Relaxed structures from a DFT study of the reaction N-H* + SiHCl3 → N-SiCl3* + H2 (first ligand exchange) on β-Si3N4(0001) with 6.0 NH2 and 6.0 NH per nm²

They can include metastable forms, forms that only their symmetry keeps from distorting, and reference structures, such as a clean host or a free molecule. Many lattices were held, and may come from another functional. Learned potentials proposed many of the starting structures, and made any amorphous part.

A slab (3 Cl, 46 H, 69 N and 46 Si atoms), relaxed in r2SCAN+rVV10 with the first 60 atoms held:
164
Lattice="13.1581 0 0 -6.5791 11.3953 0 0 0 27.5" pbc="T T F"
H 10.907 0.976 6
H 6.859 1.361 6
H 1.971 1.461 6
H 4.328 4.775 6
H 0.28 5.159 6
H 8.55 5.26 6
H -2.251 8.573 6
H 6.859 8.958 6
H 1.971 9.058 6
H 4.546 1.866 6.36
H -0.657 2.727 6.36
H 9.268 3.005 6.359
H -2.033 5.664 6.36
H 5.922 6.525 6.36
H 2.69 6.803 6.359
H 4.546 9.463 6.36
H -0.657 10.323 6.36
H -3.89 10.602 6.359
N 8.772 0 7.197
Si 10.487 0.212 7.197
Si 7.731 1.378 7.197
Si 1.52 2.207 7.197
N -0.203 2.392 7.197
N 4.609 2.426 7.197
N 8.752 2.779 7.197
N 2.193 3.798 7.197
Si 3.908 4.011 7.197
Si 1.152 5.177 7.197
Si 8.099 6.006 7.197
N -1.97 6.225 7.197
N 6.376 6.19 7.197
N 2.173 6.577 7.197
N -4.386 7.597 7.197
Si -2.672 7.809 7.197
Si 7.731 8.975 7.197
Si 1.52 9.804 7.197
N -0.203 9.989 7.197
N 4.609 10.023 7.197
N -4.406 10.375 7.197
N 4.386 0 8.649
N 10.985 1.02 8.649
N 1.97 1.372 8.649
N 6.782 1.406 8.649
Si 5.059 1.591 8.649
Si -1.152 2.42 8.649
Si 9.251 3.586 8.649
N -2.193 3.798 8.649
N 4.406 4.818 8.649
N 0.203 5.205 8.649
N 8.549 5.171 8.649
Si -1.52 5.39 8.649
Si 5.427 6.218 8.649
Si 2.672 7.384 8.649
N 4.386 7.597 8.649
N -2.173 8.617 8.649
N 1.97 8.969 8.649
N 6.782 9.003 8.649
Si 5.059 9.188 8.649
Si -1.152 10.017 8.649
Si -3.908 11.183 8.649
N 8.771 0 10.131
Si 10.493 0.2 10.101
Si 7.738 1.39 10.101
Si 1.506 2.208 10.101
N -0.218 2.39 10.093
N 4.617 2.412 10.096
N 8.758 2.792 10.092
N 2.193 3.798 10.132
Si 3.913 3.999 10.103
Si 1.16 5.189 10.101
Si 8.084 6.008 10.101
N -1.961 6.213 10.092
N 6.36 6.19 10.094
N 2.182 6.59 10.094
N -4.386 7.598 10.131
Si -2.665 7.798 10.101
Si 7.737 8.988 10.103
Si 1.506 9.804 10.102
N -0.22 9.99 10.096
N 4.617 10.01 10.094
N -4.398 10.39 10.096
N 10.991 1.001 11.554
N 1.951 1.376 11.558
N 6.794 1.42 11.557
Si 5.075 1.589 11.559
Si -1.167 2.409 11.55
Si 9.247 3.605 11.55
N -2.194 3.799 11.635
N 4.411 4.802 11.556
N 0.216 5.219 11.554
N 8.53 5.175 11.554
Si -1.503 5.383 11.55
Si 5.416 6.207 11.556
Si 2.668 7.4 11.556
N 4.386 7.597 11.647
N -2.168 8.6 11.557
N 1.953 8.973 11.556
N 6.794 9.017 11.556
Si 5.074 9.184 11.557
Si -1.163 10.005 11.558
Si -3.913 11.198 11.559
N 4.386 0 11.659
N -0.165 2.43 12.931
N 4.561 2.457 12.939
N 8.764 2.726 12.93
N -2.022 6.241 12.93
N 6.421 6.218 12.938
N 2.174 6.524 12.937
N -0.154 10.015 12.938
N 4.562 10.049 12.938
N -4.408 10.319 12.939
Si 10.478 0.227 13.019
Si 7.733 1.368 13.013
Si 1.527 2.216 13.013
Si 3.895 4.03 13.021
Si 1.143 5.163 13.018
Si 8.115 6.005 13.019
Si -2.684 7.813 13.012
Si 7.719 8.956 13.021
Si 1.542 9.805 13.02
N 8.772 0.001 13.179
N 2.192 3.799 13.179
N -4.387 7.596 13.178
H 4.159 1.831 13.635
H 9.522 2.68 13.612
H -0.503 3.112 13.612
H -2.442 5.607 13.612
H 2.931 6.477 13.622
H 6.083 6.897 13.622
H 4.143 9.417 13.622
H -3.665 10.283 13.635
H -0.495 10.676 13.635
N 10.915 1.132 14.424
N 6.749 1.349 14.439
N 2.034 1.373 14.44
N 4.333 4.931 14.427
N 0.141 5.091 14.424
N 8.679 5.175 14.424
N -2.208 8.674 14.439
N 6.72 8.883 14.427
N 2.103 8.976 14.427
H 1.646 0.444 14.553
H 11.894 1.347 14.555
H 6.138 2.15 14.553
H 8.372 4.221 14.559
H 5.314 5.142 14.554
H -0.533 5.833 14.556
H 1.794 8.021 14.555
H -1.208 8.801 14.552
H 6.048 9.627 14.557
H 4.381 0.004 14.741
H 10.489 0.807 15.282
H 7.288 1.193 15.283
H 1.897 1.918 15.284
H 3.92 4.583 15.283
H 0.637 4.884 15.281
H 8.615 5.709 15.281
H -2.61 8.282 15.283
H 7.228 8.695 15.282
H 2.011 9.508 15.282
Si -2.199 11.391 16.19
Cl -0.596 10.363 16.941
Cl -3.889 10.515 16.944
Cl 4.467 1.892 16.958

A slab (3 Cl, 44 H, 69 N and 46 Si atoms), relaxed in r2SCAN+rVV10 with the first 60 atoms held:
162
Lattice="13.1581 0 0 -6.5791 11.3953 0 0 0 27.5" pbc="T T F"
H 10.907 0.976 6
H 6.859 1.361 6
H 1.971 1.461 6
H 4.328 4.775 6
H 0.28 5.159 6
H 8.55 5.26 6
H -2.251 8.573 6
H 6.859 8.958 6
H 1.971 9.058 6
H 4.546 1.866 6.36
H -0.657 2.727 6.36
H 9.269 3.005 6.359
H -2.033 5.664 6.36
H 5.922 6.525 6.36
H 2.689 6.803 6.359
H 4.546 9.463 6.36
H -0.657 10.323 6.36
H -3.89 10.602 6.359
N 8.772 0 7.197
Si 10.487 0.212 7.197
Si 7.731 1.379 7.197
Si 1.52 2.207 7.197
N -0.203 2.392 7.197
N 4.609 2.426 7.197
N 8.752 2.779 7.197
N 2.193 3.798 7.197
Si 3.908 4.011 7.197
Si 1.152 5.177 7.197
Si 8.099 6.006 7.197
N -1.97 6.225 7.197
N 6.376 6.191 7.197
N 2.173 6.577 7.197
N -4.386 7.597 7.197
Si -2.672 7.809 7.197
Si 7.731 8.975 7.197
Si 1.52 9.804 7.197
N -0.203 9.989 7.197
N 4.609 10.023 7.197
N -4.406 10.375 7.197
N 4.386 0 8.649
N 10.985 1.02 8.649
N 1.97 1.372 8.649
N 6.783 1.406 8.649
Si 5.059 1.591 8.649
Si -1.152 2.42 8.649
Si 9.251 3.586 8.649
N -2.193 3.799 8.649
N 4.406 4.818 8.649
N 0.203 5.205 8.649
N 8.549 5.171 8.649
Si -1.52 5.389 8.649
Si 5.427 6.218 8.649
Si 2.672 7.384 8.649
N 4.386 7.597 8.649
N -2.173 8.617 8.649
N 1.97 8.969 8.649
N 6.782 9.003 8.649
Si 5.059 9.188 8.649
Si -1.152 10.017 8.649
Si -3.908 11.183 8.649
Si 10.493 0.201 10.103
Si 7.738 1.39 10.103
Si 1.505 2.207 10.102
N -0.22 2.391 10.094
N 4.619 2.414 10.094
N 8.761 2.79 10.093
N 2.192 3.799 10.13
Si 3.914 3.998 10.1
Si 1.158 5.188 10.101
Si 8.087 6.007 10.101
N -1.962 6.213 10.093
N 6.362 6.191 10.092
N 2.183 6.589 10.092
N -4.385 7.598 10.131
Si -2.664 7.798 10.103
Si 7.739 8.988 10.102
Si 1.504 9.803 10.101
N -0.22 9.988 10.094
N 4.616 10.009 10.096
N -4.399 10.39 10.094
N 2.193 11.392 10.138
Si 2.677 7.397 11.546
N 4.383 0.003 11.642
N 10.988 1.001 11.557
N 1.951 1.377 11.555
N 6.798 1.419 11.557
Si 5.078 1.587 11.556
Si -1.164 2.408 11.556
Si 9.246 3.601 11.555
N -2.193 3.799 11.644
N 4.411 4.803 11.553
N 0.215 5.227 11.555
N 8.532 5.174 11.554
Si -1.508 5.387 11.555
Si 5.422 6.205 11.554
N 4.391 7.598 11.647
N -2.166 8.6 11.556
N 1.944 8.965 11.561
N 6.796 9.018 11.556
Si 5.079 9.186 11.556
Si -1.168 10.009 11.554
Si -3.914 11.2 11.556
N -0.154 2.43 12.933
N 4.565 2.452 12.935
N 8.757 2.721 12.934
N 6.426 6.219 12.935
N -2.021 6.253 12.935
N 2.204 6.509 12.942
N -0.164 10.038 12.936
N 4.557 10.055 12.934
N -4.406 10.325 12.938
Si 10.476 0.236 13.028
Si 7.719 1.369 13.029
Si 1.539 2.21 13.018
Si 3.902 4.02 13.015
Si 1.141 5.153 13.016
Si 8.121 6.007 13.019
Si -2.681 7.827 13.022
Si 7.725 8.962 13.021
Si 1.523 9.823 13.009
N 2.197 3.8 13.174
N -4.387 7.598 13.18
N 2.19 11.393 13.207
H 4.153 1.82 13.623
H 9.513 2.676 13.619
H -0.493 3.107 13.618
H -2.439 5.619 13.619
H 3.016 6.353 13.551
H 6.087 6.9 13.616
H -3.648 10.278 13.621
H -0.505 10.72 13.616
H 4.239 9.421 13.663
H 1.894 7.843 14.067
N 10.917 1.16 14.412
N 6.715 1.309 14.422
N 2.103 1.382 14.423
N 4.33 4.945 14.408
N 0.138 5.1 14.416
N 8.684 5.174 14.421
N -2.244 8.732 14.424
N 1.965 8.838 14.373
N 6.721 8.889 14.426
H 11.897 1.378 14.53
H -0.534 5.848 14.525
H 1.796 0.429 14.56
H 6.052 2.055 14.575
H 8.379 4.221 14.562
H 5.306 5.161 14.558
H -1.27 8.959 14.569
H 6.091 9.659 14.606
H 10.503 0.839 15.277
H 7.154 1.002 15.279
H 2.046 1.917 15.28
H 3.864 4.685 15.267
H 0.646 4.948 15.279
H 8.646 5.707 15.28
H -2.681 8.429 15.284
H 7.204 8.614 15.272
Si 2.033 9.022 16.021
Cl 3.731 9.965 16.684
Cl 0.475 10.1 16.806
Cl 2.015 7.181 16.912

A slab (3 Cl, 44 H, 69 N and 46 Si atoms), relaxed in r2SCAN+rVV10 with the first 60 atoms held:
162
Lattice="13.1581 0 0 -6.5791 11.3953 0 0 0 27.5" pbc="T T F"
H 10.907 0.976 6
H 6.859 1.361 6
H 1.971 1.461 6
H 4.328 4.775 6
H 0.28 5.159 6
H 8.55 5.26 6
H -2.251 8.573 6
H 6.859 8.958 6
H 1.971 9.058 6
H 4.546 1.866 6.36
H -0.657 2.727 6.36
H 9.269 3.005 6.359
H -2.033 5.664 6.36
H 5.922 6.525 6.36
H 2.689 6.803 6.359
H 4.546 9.463 6.36
H -0.657 10.323 6.36
H -3.89 10.602 6.359
N 8.772 0 7.197
Si 10.487 0.212 7.197
Si 7.731 1.379 7.197
Si 1.52 2.207 7.197
N -0.203 2.392 7.197
N 4.609 2.426 7.197
N 8.752 2.779 7.197
N 2.193 3.798 7.197
Si 3.908 4.011 7.197
Si 1.152 5.177 7.197
Si 8.099 6.006 7.197
N -1.97 6.225 7.197
N 6.376 6.191 7.197
N 2.173 6.577 7.197
N -4.386 7.597 7.197
Si -2.672 7.809 7.197
Si 7.731 8.975 7.197
Si 1.52 9.804 7.197
N -0.203 9.989 7.197
N 4.609 10.023 7.197
N -4.406 10.375 7.197
N 4.386 0 8.649
N 10.985 1.02 8.649
N 1.97 1.372 8.649
N 6.783 1.406 8.649
Si 5.059 1.591 8.649
Si -1.152 2.42 8.649
Si 9.251 3.586 8.649
N -2.193 3.799 8.649
N 4.406 4.818 8.649
N 0.203 5.205 8.649
N 8.549 5.171 8.649
Si -1.52 5.389 8.649
Si 5.427 6.218 8.649
Si 2.672 7.384 8.649
N 4.386 7.597 8.649
N -2.173 8.617 8.649
N 1.97 8.969 8.649
N 6.782 9.003 8.649
Si 5.059 9.188 8.649
Si -1.152 10.017 8.649
Si -3.908 11.183 8.649
Si 10.493 0.201 10.103
Si 7.739 1.39 10.102
Si 1.504 2.208 10.102
N -0.22 2.391 10.095
N 4.618 2.414 10.093
N 8.762 2.791 10.094
N 2.192 3.799 10.13
Si 3.914 3.998 10.1
Si 1.158 5.188 10.101
Si 8.087 6.007 10.101
N -1.961 6.212 10.094
N 6.362 6.19 10.093
N 2.182 6.59 10.093
N -4.385 7.597 10.13
Si -2.664 7.798 10.102
Si 7.74 8.987 10.101
Si 1.504 9.803 10.102
N -0.22 9.988 10.094
N 4.616 10.009 10.095
N -4.4 10.39 10.093
N 2.193 11.392 10.135
Si 2.675 7.399 11.547
N 4.382 0.004 11.639
N 10.99 0.999 11.559
N 1.949 1.378 11.555
N 6.796 1.423 11.555
Si 5.077 1.587 11.554
Si -1.164 2.407 11.558
Si 9.246 3.601 11.556
N -2.192 3.798 11.646
N 4.411 4.801 11.554
N 0.216 5.227 11.557
N 8.531 5.174 11.554
Si -1.506 5.386 11.556
Si 5.421 6.204 11.555
N 4.391 7.597 11.646
N -2.167 8.6 11.555
N 1.942 8.966 11.564
N 6.798 9.017 11.556
Si 5.081 9.184 11.554
Si -1.17 10.01 11.552
Si -3.915 11.201 11.555
N -0.157 2.424 12.937
N 4.563 2.45 12.935
N 8.755 2.724 12.936
N 6.425 6.22 12.936
N -2.017 6.253 12.936
N 2.203 6.514 12.945
N -0.168 10.04 12.932
N 4.558 10.049 12.933
N -4.403 10.325 12.937
Si 10.476 0.229 13.027
Si 7.718 1.369 13.025
Si 1.536 2.209 13.02
Si 3.901 4.018 13.015
Si 1.142 5.155 13.018
Si 8.121 6.008 13.019
Si -2.679 7.826 13.021
Si 7.728 8.962 13.02
Si 1.518 9.831 13.01
N 8.77 0.002 13.186
N 2.195 3.8 13.174
N -4.385 7.598 13.178
H 4.147 1.817 13.62
H 9.508 2.682 13.624
H -0.501 3.095 13.626
H -2.429 5.621 13.624
H 3.017 6.357 13.552
H 6.087 6.905 13.614
H -3.646 10.28 13.621
H -0.512 10.719 13.614
H 4.241 9.411 13.657
H 1.88 7.866 14.059
N 10.917 1.124 14.429
N 6.714 1.295 14.42
N 2.103 1.382 14.424
N 4.328 4.942 14.408
N 0.146 5.107 14.424
N 8.682 5.177 14.424
N -2.238 8.729 14.425
N 1.952 8.859 14.381
N 6.728 8.889 14.425
H -0.515 5.863 14.548
H 1.797 0.428 14.562
H 11.895 1.336 14.568
H 6.047 2.039 14.572
H 8.369 4.226 14.566
H 5.302 5.173 14.55
H -1.256 8.923 14.568
H 6.092 9.652 14.607
H 10.469 0.823 15.285
H 7.174 1.01 15.273
H 2.05 1.917 15.281
H 3.874 4.675 15.27
H 0.65 4.929 15.284
H 8.64 5.713 15.28
H -2.669 8.408 15.282
H 7.205 8.605 15.271
Si 2.127 8.948 16.029
Cl 3.898 8.122 16.641
Cl 2.094 10.861 16.755
Cl 0.659 7.912 17.018

A slab (3 Cl, 44 H, 69 N and 46 Si atoms), relaxed in r2SCAN+rVV10 with the first 60 atoms held:
162
Lattice="13.1581 0 0 -6.5791 11.3953 0 0 0 27.5" pbc="T T F"
H 10.907 0.976 6
H 6.859 1.361 6
H 1.971 1.461 6
H 4.328 4.775 6
H 0.28 5.159 6
H 8.55 5.26 6
H -2.251 8.573 6
H 6.859 8.958 6
H 1.971 9.058 6
H 4.546 1.866 6.36
H -0.657 2.727 6.36
H 9.269 3.005 6.359
H -2.033 5.664 6.36
H 5.922 6.525 6.36
H 2.689 6.803 6.359
H 4.546 9.463 6.36
H -0.657 10.323 6.36
H -3.89 10.602 6.359
N 8.772 0 7.197
Si 10.487 0.212 7.197
Si 7.731 1.379 7.197
Si 1.52 2.207 7.197
N -0.203 2.392 7.197
N 4.609 2.426 7.197
N 8.752 2.779 7.197
N 2.193 3.798 7.197
Si 3.908 4.011 7.197
Si 1.152 5.177 7.197
Si 8.099 6.006 7.197
N -1.97 6.225 7.197
N 6.376 6.191 7.197
N 2.173 6.577 7.197
N -4.386 7.597 7.197
Si -2.672 7.809 7.197
Si 7.731 8.975 7.197
Si 1.52 9.804 7.197
N -0.203 9.989 7.197
N 4.609 10.023 7.197
N -4.406 10.375 7.197
N 4.386 0 8.649
N 10.985 1.02 8.649
N 1.97 1.372 8.649
N 6.783 1.406 8.649
Si 5.059 1.591 8.649
Si -1.152 2.42 8.649
Si 9.251 3.586 8.649
N -2.193 3.799 8.649
N 4.406 4.818 8.649
N 0.203 5.205 8.649
N 8.549 5.171 8.649
Si -1.52 5.389 8.649
Si 5.427 6.218 8.649
Si 2.672 7.384 8.649
N 4.386 7.597 8.649
N -2.173 8.617 8.649
N 1.97 8.969 8.649
N 6.782 9.003 8.649
Si 5.059 9.188 8.649
Si -1.152 10.017 8.649
Si -3.908 11.183 8.649
Si 10.493 0.2 10.103
Si 7.739 1.39 10.102
Si 1.504 2.208 10.101
N -0.22 2.391 10.095
N 4.618 2.414 10.093
N 8.762 2.791 10.094
N 2.192 3.799 10.13
Si 3.913 3.998 10.1
Si 1.158 5.188 10.101
Si 8.087 6.007 10.102
N -1.961 6.212 10.094
N 6.362 6.19 10.093
N 2.183 6.59 10.094
N -4.385 7.597 10.13
Si -2.664 7.797 10.102
Si 7.739 8.987 10.101
Si 1.503 9.803 10.102
N -0.22 9.989 10.093
N 4.616 10.009 10.096
N -4.4 10.391 10.094
N 2.192 11.392 10.135
Si 2.675 7.399 11.548
N 4.382 0.004 11.639
N 10.99 0.999 11.559
N 1.949 1.378 11.555
N 6.796 1.423 11.554
Si 5.077 1.588 11.553
Si -1.164 2.407 11.558
Si 9.247 3.602 11.556
N -2.192 3.798 11.646
N 4.41 4.802 11.553
N 0.217 5.227 11.557
N 8.532 5.174 11.554
Si -1.506 5.386 11.556
Si 5.421 6.204 11.555
N 4.391 7.596 11.646
N -2.167 8.601 11.555
N 1.942 8.967 11.564
N 6.798 9.018 11.556
Si 5.08 9.184 11.554
Si -1.171 10.01 11.551
Si -3.915 11.201 11.555
N -0.157 2.424 12.937
N 4.563 2.45 12.935
N 8.755 2.725 12.936
N 6.425 6.22 12.936
N -2.017 6.253 12.936
N 2.202 6.515 12.947
N -0.169 10.042 12.931
N 4.557 10.049 12.933
N -4.404 10.326 12.937
Si 10.476 0.23 13.027
Si 7.718 1.37 13.024
Si 1.537 2.209 13.02
Si 3.901 4.018 13.015
Si 1.142 5.155 13.019
Si 8.121 6.008 13.019
Si -2.679 7.826 13.021
Si 7.728 8.962 13.02
Si 1.517 9.832 13.009
N 8.769 0.002 13.186
N 2.195 3.8 13.174
N -4.384 7.598 13.178
H 4.149 1.817 13.62
H 9.507 2.683 13.625
H -0.502 3.094 13.626
H -2.427 5.621 13.624
H 3.016 6.358 13.554
H 6.087 6.903 13.615
H -3.646 10.28 13.621
H -0.514 10.72 13.613
H 4.235 9.411 13.656
H 1.88 7.867 14.058
N 10.917 1.123 14.43
N 6.714 1.299 14.42
N 2.104 1.383 14.424
N 4.328 4.942 14.407
N 0.146 5.105 14.424
N 8.682 5.176 14.424
N -2.236 8.728 14.425
N 1.949 8.86 14.381
N 6.729 8.89 14.425
H 1.797 0.43 14.565
H 11.895 1.335 14.568
H 6.05 2.045 14.569
H 8.37 4.226 14.568
H 5.302 5.172 14.553
H -0.513 5.861 14.554
H -1.253 8.921 14.565
H 6.093 9.654 14.607
H 10.472 0.814 15.285
H 7.177 1.02 15.274
H 2.053 1.919 15.281
H 3.869 4.68 15.269
H 0.644 4.912 15.284
H 8.644 5.713 15.28
H -2.664 8.407 15.283
H 7.205 8.605 15.271
Si 2.116 8.948 16.029
Cl 3.886 8.121 16.643
Cl 2.079 10.861 16.755
Cl 0.647 7.91 17.016

A slab (3 Cl, 44 H, 69 N and 46 Si atoms), relaxed in r2SCAN+rVV10 with the first 60 atoms held:
162
Lattice="13.1581 0 0 -6.5791 11.3953 0 0 0 27.5" pbc="T T F"
H 10.907 0.976 6
H 6.859 1.361 6
H 1.971 1.461 6
H 4.328 4.775 6
H 0.28 5.159 6
H 8.55 5.26 6
H -2.251 8.573 6
H 6.859 8.958 6
H 1.971 9.058 6
H 4.546 1.866 6.36
H -0.657 2.727 6.36
H 9.268 3.005 6.359
H -2.033 5.664 6.36
H 5.922 6.525 6.36
H 2.69 6.803 6.359
H 4.546 9.463 6.36
H -0.657 10.323 6.36
H -3.89 10.602 6.359
N 8.772 0 7.197
Si 10.487 0.212 7.197
Si 7.731 1.378 7.197
Si 1.52 2.207 7.197
N -0.203 2.392 7.197
N 4.609 2.426 7.197
N 8.752 2.779 7.197
N 2.193 3.798 7.197
Si 3.908 4.011 7.197
Si 1.152 5.177 7.197
Si 8.099 6.006 7.197
N -1.97 6.225 7.197
N 6.376 6.19 7.197
N 2.173 6.577 7.197
N -4.386 7.597 7.197
Si -2.672 7.809 7.197
Si 7.731 8.975 7.197
Si 1.52 9.804 7.197
N -0.203 9.989 7.197
N 4.609 10.023 7.197
N -4.406 10.375 7.197
N 4.386 0 8.649
N 10.985 1.02 8.649
N 1.97 1.372 8.649
N 6.782 1.406 8.649
Si 5.059 1.591 8.649
Si -1.152 2.42 8.649
Si 9.251 3.586 8.649
N -2.193 3.798 8.649
N 4.406 4.818 8.649
N 0.203 5.205 8.649
N 8.549 5.171 8.649
Si -1.52 5.39 8.649
Si 5.427 6.218 8.649
Si 2.672 7.384 8.649
N 4.386 7.597 8.649
N -2.173 8.617 8.649
N 1.97 8.969 8.649
N 6.782 9.003 8.649
Si 5.059 9.188 8.649
Si -1.152 10.017 8.649
Si -3.908 11.183 8.649
Si 10.493 0.201 10.103
Si 7.738 1.39 10.103
Si 1.504 2.207 10.102
N -0.22 2.391 10.094
N 4.619 2.413 10.095
N 8.761 2.791 10.093
N 2.192 3.798 10.13
Si 3.914 3.998 10.101
Si 1.158 5.187 10.101
Si 8.087 6.007 10.102
N -1.962 6.213 10.093
N 6.362 6.191 10.093
N 2.183 6.589 10.092
N -4.385 7.598 10.131
Si -2.664 7.799 10.103
Si 7.739 8.988 10.102
Si 1.503 9.803 10.101
N -0.22 9.988 10.095
N 4.616 10.009 10.096
N -4.4 10.39 10.094
N 2.192 11.392 10.138
Si 2.676 7.397 11.546
N 4.383 0.003 11.643
N 10.988 1.001 11.557
N 1.951 1.377 11.555
N 6.798 1.419 11.557
Si 5.078 1.587 11.556
Si -1.164 2.408 11.557
Si 9.246 3.601 11.555
N -2.193 3.799 11.645
N 4.411 4.803 11.553
N 0.215 5.227 11.555
N 8.531 5.174 11.554
Si -1.508 5.387 11.556
Si 5.422 6.205 11.555
N 4.391 7.598 11.648
N -2.166 8.601 11.557
N 1.944 8.965 11.561
N 6.796 9.018 11.557
Si 5.079 9.187 11.556
Si -1.168 10.009 11.555
Si -3.914 11.2 11.557
N -0.154 2.429 12.933
N 4.565 2.453 12.936
N 8.757 2.722 12.934
N 6.425 6.218 12.935
N -2.02 6.253 12.935
N 2.204 6.509 12.942
N -0.164 10.038 12.936
N 4.558 10.055 12.935
N -4.407 10.325 12.939
Si 10.476 0.236 13.028
Si 7.719 1.37 13.029
Si 1.538 2.21 13.018
Si 3.902 4.02 13.015
Si 1.141 5.153 13.016
Si 8.121 6.007 13.019
Si -2.681 7.827 13.023
Si 7.725 8.962 13.021
Si 1.524 9.823 13.009
N 2.196 3.8 13.174
N -4.386 7.598 13.18
N 2.19 11.393 13.207
H 4.153 1.82 13.624
H 9.512 2.678 13.62
H -0.494 3.106 13.618
H -2.437 5.62 13.62
H 3.015 6.353 13.551
H 6.086 6.9 13.616
H -3.648 10.278 13.622
H -0.504 10.719 13.616
H 4.241 9.422 13.663
H 1.893 7.843 14.066
N 10.917 1.158 14.413
N 6.715 1.309 14.423
N 2.102 1.383 14.424
N 4.329 4.946 14.408
N 0.139 5.101 14.417
N 8.682 5.175 14.422
N -2.243 8.731 14.425
N 1.965 8.838 14.372
N 6.721 8.888 14.427
H 11.898 1.374 14.534
H -0.53 5.851 14.529
H 1.794 0.43 14.563
H 6.054 2.056 14.578
H 8.376 4.222 14.565
H 5.305 5.16 14.56
H -1.268 8.955 14.572
H 6.091 9.657 14.609
H 10.502 0.837 15.277
H 7.155 1 15.279
H 2.047 1.919 15.28
H 3.862 4.686 15.267
H 0.648 4.946 15.279
H 8.647 5.709 15.28
H -2.682 8.429 15.284
H 7.202 8.61 15.272
Si 2.051 9.023 16.019
Cl 3.77 9.936 16.669
Cl 0.516 10.125 16.816
Cl 2.011 7.181 16.91
